Relaxed structures from a DFT study of these cases:
- a full inhibitor layer of chlorotrimethylsilane (bound by SiMe3Cl + H* → SiC3H9* + HCl) on amorphous Si3N4 with 4.3 NH2 and 4.3 NH per nm²
- an inhibitor layer of chlorotrimethylsilane (bound by SiMe3Cl + H* → SiC3H9* + HCl) on amorphous Si3N4 with 4.3 NH2 and 4.3 NH per nm²

They can include metastable forms and reference structures, such as a clean host or a free molecule. Learned potentials proposed many of the starting structures, and made any amorphous part.

A slab (H28N46Si31), relaxed in r2SCAN+rVV10 with the first 39 atoms held:
105
Lattice="10.7284 0 0 0.5929 10.8538 0 0 0 25" pbc="T T F"
H 2.188 4.547 6
H 5.754 2.33 6.18
H 10.494 4.261 6.169
H 3.997 7.335 6.398
H 6.981 8.052 6.418
H 3.483 2.948 6.589
H 6.258 10.457 6.727
H 5.228 4.859 6.786
Si 1.007 4.577 6.898
H 1.956 8.568 7.009
H 10.335 1.802 7.179
N 3.734 6.919 7.282
Si 5.192 1.868 7.478
N 3.711 2.662 7.536
N 8.811 6.255 7.483
H 2.967 10.382 7.474
N 5.474 0.144 7.553
H 8.732 0.884 7.606
H 11.187 8.916 7.608
N 0.959 6.191 7.706
Si 7.428 7.49 7.714
N 8.138 0.096 7.828
Si 4.791 5.75 7.882
Si 2.231 7.385 7.867
N 10.335 8.554 8.019
N 1.193 3.546 8.275
Si 10.277 6.88 8.401
N 3.258 10.443 8.433
Si 10.619 2.415 8.501
N 6.178 6.616 8.522
Si 6.697 0.455 8.707
N 6.376 2.136 8.839
Si 2.889 3.427 8.774
Si 9.291 9.658 8.783
Si 8.696 4.95 8.914
N 7.897 8.588 8.904
N 9.094 3.269 8.985
N 3.942 4.813 9.137
N 2.371 7.853 9.543
Si 2.262 0.796 9.616
N 0.541 1.135 9.557
Si 3.484 9.262 9.631
Si 7.498 3.028 9.839
N 9.796 5.969 9.783
N 7.276 4.741 9.897
N 3.08 2.26 9.997
N 4.979 8.627 9.999
Si 6.638 8.919 10.039
Si 6.423 6.199 10.215
N 7.104 10.531 10.345
N 9.649 10.519 10.316
Si 3.922 5.09 10.826
N 3.424 10.56 10.811
Si 10.532 0.266 10.9
Si 1.964 7.063 11.103
N 7.032 7.591 11.099
N 5.012 6.282 11.248
N 2.298 5.337 11.283
Si 10.029 5.746 11.438
N 7.793 2.456 11.458
Si 8.428 10.337 11.509
Si 3.653 2.448 11.624
N 4.638 3.788 11.6
Si 4.702 7.944 11.613
N 0.964 9.675 11.613
N 10.509 4.114 11.79
N 11.107 7.047 11.756
N 3.035 7.986 12.144
N 4.739 1.269 12.25
N 10.499 1.357 12.264
Si 9.445 2.758 12.272
Si 4.374 10.705 12.269
Si 1.428 4.236 12.366
Si 10.637 8.57 12.423
N 8.959 8.859 12.372
Si 6.456 1.771 12.545
H 5.112 4.003 12.474
N 8.734 6.031 12.521
Si 7.915 7.513 12.542
N 2.217 2.701 12.575
N 5.26 9.277 12.587
Si 2.141 9.356 12.842
N 7.389 0.384 12.897
H 8.509 5.304 13.187
Si 1.279 1.388 13.265
N 2.94 10.816 13.327
H 5.765 9.12 13.452
H 7.9 10.684 13.736
N 6.225 2.892 13.822
N 9.085 3.185 13.923
N 0.861 8.79 13.873
N 1.305 4.844 13.996
N 7.028 7.632 14.034
H 0.961 5.796 14.055
H 7.056 3.316 14.217
H 6.395 6.869 14.244
H 9.847 3.744 14.299
H 8.975 2.378 14.529
H 5.507 2.687 14.501
H 2.169 4.788 14.522
H 0.965 8.125 14.624
H 7.616 7.788 14.842
N 0.86 1.658 14.909
H 0.764 2.616 15.213
H 1.444 1.144 15.552

A slab (C6H44N46Si33), relaxed in r2SCAN+rVV10 with the first 39 atoms held:
129
Lattice="10.7284 0 0 0.5929 10.8538 0 0 0 25" pbc="T T F"
H 2.188 4.547 6
H 5.754 2.33 6.18
H 10.494 4.261 6.169
H 3.997 7.335 6.398
H 6.981 8.052 6.418
H 3.483 2.948 6.589
H 6.258 10.457 6.727
H 5.228 4.859 6.786
Si 1.007 4.577 6.898
H 1.956 8.568 7.009
H 10.335 1.802 7.179
N 3.734 6.919 7.282
Si 5.192 1.868 7.478
N 3.711 2.662 7.536
N 8.811 6.255 7.483
H 2.967 10.382 7.474
N 5.474 0.144 7.553
H 8.732 0.884 7.606
H 11.187 8.916 7.608
N 0.959 6.191 7.706
Si 7.428 7.49 7.714
N 8.138 0.096 7.828
Si 4.791 5.75 7.882
Si 2.231 7.385 7.867
N 10.335 8.554 8.019
N 1.193 3.546 8.275
Si 10.277 6.88 8.401
N 3.258 10.443 8.433
Si 10.619 2.415 8.501
N 6.178 6.616 8.522
Si 6.697 0.455 8.707
N 6.376 2.136 8.839
Si 2.889 3.427 8.774
Si 9.291 9.658 8.783
Si 8.696 4.95 8.914
N 7.897 8.588 8.904
N 9.094 3.269 8.985
N 3.942 4.813 9.137
N 2.371 7.853 9.543
Si 2.258 0.798 9.612
N 0.537 1.143 9.565
Si 3.47 9.263 9.642
Si 7.495 3.03 9.847
N 9.784 5.981 9.782
N 7.278 4.749 9.905
N 3.082 2.262 9.995
N 4.972 8.64 9.995
Si 6.621 8.93 10.009
Si 6.407 6.204 10.219
N 7.099 10.533 10.339
N 9.65 10.519 10.304
Si 3.926 5.073 10.828
N 3.396 10.568 10.815
Si 10.531 0.256 10.897
Si 2.004 7.065 11.108
N 6.942 7.642 11.148
N 4.997 6.274 11.23
N 2.309 5.332 11.285
Si 10.043 5.755 11.433
N 7.78 2.458 11.469
Si 8.429 10.294 11.485
Si 3.64 2.437 11.627
N 4.642 3.772 11.627
Si 4.775 7.947 11.636
N 0.968 9.661 11.594
N 0.411 7.04 11.737
N 10.51 4.11 11.75
N 3.072 8.013 12.142
N 4.711 1.244 12.246
N 10.459 1.346 12.275
Si 9.438 2.777 12.256
N 8.972 8.819 12.313
Si 4.317 10.696 12.286
Si 1.421 4.24 12.36
Si 10.642 8.549 12.393
Si 6.428 1.733 12.544
H 5.042 4.023 12.526
N 8.762 6.049 12.531
N 2.194 2.69 12.565
Si 7.895 7.498 12.567
N 5.215 9.283 12.7
N 7.242 0.251 12.859
Si 2.12 9.336 12.858
H 6.176 9.58 12.85
H 8.455 5.269 13.1
Si 1.245 1.389 13.26
N 2.89 10.814 13.341
H 7.668 0.055 13.753
N 6.32 2.761 13.9
N 9.105 3.283 13.887
H 7.12 3.393 13.945
N 0.847 8.715 13.872
N 1.259 4.865 13.97
H 0.933 5.825 14.017
N 6.981 7.426 14.009
H 9.872 3.85 14.245
H 6.232 8.058 14.245
H 8.877 2.57 14.568
H 2.085 4.787 14.55
H 7.417 7.031 14.829
N 0.827 1.657 14.905
H 3.328 3.224 14.894
H 4.309 0.407 15.113
H 0.574 2.599 15.171
H 8.862 9.624 15.318
H 9.465 0.101 15.391
H 4.292 4.626 15.401
H 9.749 6.682 15.358
H 1.532 1.315 15.544
Si 5.595 2.521 15.465
Si 11.145 8.738 15.539
H 5.969 0.059 15.614
C 4.065 3.578 15.62
C 5.125 0.738 15.76
C 9.772 9.986 15.81
C 10.457 7.08 16.092
H 0.504 6.325 16.233
H 2.418 10.052 16.2
H 2.675 8.33 16.45
H 7.257 4.053 16.51
C 1.94 9.133 16.546
H 3.618 3.523 16.616
C 6.87 3.054 16.728
H 4.788 0.619 16.794
H 7.72 2.366 16.752
H 9.54 10.121 16.87
H 9.925 7.188 17.042
H 1.705 9.246 17.607
H 6.442 3.078 17.733
